Relaxed surfaces of BaAuPt2 (R-3m)

Miller indices refer to the conventional cell with roughly a = 4.7 Å, c = 16.2 Å. A slab's termination, or an adsorbate's site, needn't be the most stable one. Unless it was free, the lattice is the bulk crystal's, which may come from another functional.

A (0001) slab (6 Au, 6 Ba and 12 Pt atoms), relaxed in r2SCAN:
24
Lattice="4.6637 0 0 0 8.0777 0 0 0 32.0055" pbc="T T F"
Ba 0 0.049 8.329
Pt 2.332 6.733 10.299
Pt 0 2.697 10.361
Au 0 5.379 10.516
Pt 2.332 4.045 10.555
Au 2.332 1.364 10.718
Pt 0 8.068 11.08
Ba 0 2.747 13.273
Ba 2.332 6.69 13.275
Pt 2.332 1.345 15.784
Pt 0 5.387 15.774
Au 0 0 16.003
Au 2.332 4.039 16.003
Pt 0 2.691 16.232
Pt 2.332 6.733 16.221
Ba 2.332 1.388 18.731
Ba 0 5.33 18.732
Pt 0 0.01 20.925
Au 2.332 6.714 21.288
Au 0 2.699 21.489
Pt 2.332 4.033 21.451
Pt 0 5.381 21.645
Pt 2.332 1.344 21.706
Ba 0 8.028 23.676

A (0001) slab (3 Au, 3 Ba and 6 Pt atoms), relaxed in r2SCAN with the first 4 atoms held:
12
Lattice="4.6637 0 0 -2.3318 4.0388 0 0 0 29.5493" pbc="T T F"
Ba 0 2.693 13.302
Pt 2.332 1.346 15.758
Au 0 0 16.003
Pt 0 2.693 16.247
Ba 0 0 8.191
Pt 0 2.693 10.235
Au 2.332 1.346 10.589
Pt 0 0 10.991
Ba 2.332 1.346 18.756
Pt 0 0 21.354
Au 0 2.693 21.407
Pt 2.332 1.346 21.589

A (10-14) slab (5 Au, 5 Ba and 10 Pt atoms), relaxed in r2SCAN:
20
Lattice="4.6637 0 0 0 7.6276 0 0 0 28.8027" pbc="T T F"
Pt 0 1.535 8.387
Ba 2.332 6.949 8.538
Au 2.332 2.769 8.825
Pt 0 4.059 9.479
Pt 2.332 4.805 10.611
Ba 0 1.897 11.484
Au 0 5.804 11.51
Pt 2.332 6.871 12.327
Pt 0 7.473 13.627
Au 2.332 0.962 14.401
Ba 2.332 4.776 14.401
Pt 0 2.079 15.176
Pt 2.332 2.681 16.476
Ba 0 0.027 17.319
Au 0 3.748 17.293
Pt 2.332 4.747 18.191
Pt 0 5.493 19.324
Au 2.332 6.784 19.978
Ba 2.332 2.603 20.264
Pt 0 0.39 20.416

A (10-17) slab (14 Au, 14 Ba and 28 Pt atoms), relaxed in r2SCAN with the first 22 atoms held:
56
Lattice="9.3273 0 0 -2.3318 10.8624 0 0 0 29.8596" pbc="T T F"
Pt 2.332 2.039 12.464
Pt 6.995 2.039 12.464
Au 0 3.329 12.921
Au 4.664 3.329 12.921
Pt 2.332 4.619 13.379
Pt 6.995 4.619 13.379
Ba 2.332 10.512 13.926
Ba 6.995 10.512 13.926
Pt 0 5.543 14.473
Pt 4.664 5.543 14.473
Au 2.332 6.833 14.93
Au 6.995 6.833 14.93
Pt 0 8.123 15.387
Pt 4.664 8.123 15.387
Ba 2.332 3.154 15.934
Ba 6.995 3.154 15.934
Pt 2.332 9.047 16.481
Pt 6.995 9.047 16.481
Au 0 10.337 16.938
Au 4.664 10.337 16.938
Pt 0 0.764 17.396
Pt 4.664 0.764 17.396
Ba 7.004 9.606 7.581
Pt 0.028 5.743 9.039
Pt 4.638 5.753 9.049
Au 2.331 7.095 9.083
Au 6.999 6.94 9.301
Pt -0.002 8.473 9.396
Pt 4.668 8.477 9.394
Ba 6.973 3.648 9.932
Ba 2.348 3.714 9.938
Pt 2.332 9.593 10.146
Pt 6.996 9.513 10.394
Au 0.011 10.732 10.87
Au 4.653 10.733 10.868
Pt 0.001 1.129 11.386
Pt 4.663 1.114 11.377
Ba 0.071 7.015 11.93
Ba 4.595 7.028 11.935
Ba 4.733 6.638 17.924
Ba -0.071 6.651 17.93
Pt 2.331 1.674 18.474
Pt 6.996 1.689 18.483
Au -0.011 2.934 18.99
Au 4.674 2.933 18.991
Pt 2.331 4.153 19.466
Pt 6.995 4.073 19.714
Ba 2.355 10.018 19.928
Ba 6.979 9.952 19.922
Pt 0.002 5.193 20.464
Pt 4.659 5.188 20.465
Au 2.328 6.726 20.558
Au 6.996 6.57 20.776
Pt -0.028 7.923 20.821
Pt 4.689 7.912 20.811
Ba 2.324 4.06 22.279

A (01-18) slab (14 Au, 14 Ba and 28 Pt atoms), relaxed in r2SCAN:
56
Lattice="9.3273 0 0 0 12.049 0 0 0 28.475" pbc="T T F"
Ba 4.666 0.71 7.717
Au 9.32 3.861 8.451
Pt 4.658 3.612 8.688
Pt 9.324 1.138 9.02
Pt 2.286 2.576 8.998
Pt 7.032 2.581 9.006
Ba 2.402 5.82 9.673
Ba 6.916 5.823 9.71
Au 2.343 0.067 9.903
Au 6.973 0.083 9.925
Pt 9.322 10.867 10.359
Pt 4.66 10.904 10.453
Pt 2.331 9.566 10.741
Pt 6.989 9.577 10.746
Ba 4.646 2.223 11.449
Au 4.662 8.402 11.439
Au 9.323 8.448 11.478
Ba 9.323 2.416 11.596
Pt 2.328 7.303 12.229
Pt 6.993 7.321 12.262
Pt 4.662 5.93 12.502
Pt 9.325 5.953 12.505
Au 2.328 4.828 13.299
Au 6.997 4.849 13.339
Ba 2.309 10.903 13.307
Ba 7.009 10.88 13.329
Pt 4.665 3.71 14.057
Pt 9.325 3.784 14.194
Pt 2.334 2.308 14.281
Pt 6.995 2.381 14.418
Au 4.663 1.243 15.136
Ba 4.65 7.261 15.146
Au 0.004 1.264 15.176
Ba 0.023 7.238 15.168
Pt 2.335 0.139 15.97
Pt 6.997 0.162 15.973
Pt 0.004 10.838 16.246
Pt 4.666 10.82 16.213
Ba 2.337 3.676 16.879
Ba 7.013 3.869 17.026
Au 2.336 9.693 16.997
Au 6.997 9.739 17.036
Pt 0 8.575 17.734
Pt 4.67 8.564 17.729
Pt 7 7.237 18.021
Pt 2.337 7.274 18.116
Au 4.686 6.009 18.55
Au 9.316 6.025 18.572
Ba 4.743 0.269 18.765
Ba 9.257 0.272 18.802
Pt 0.046 3.516 19.477
Pt 4.627 3.51 19.469
Pt 2.335 4.954 19.455
Pt 7.002 2.48 19.787
Au 2.339 2.231 20.024
Ba 6.993 5.382 20.758
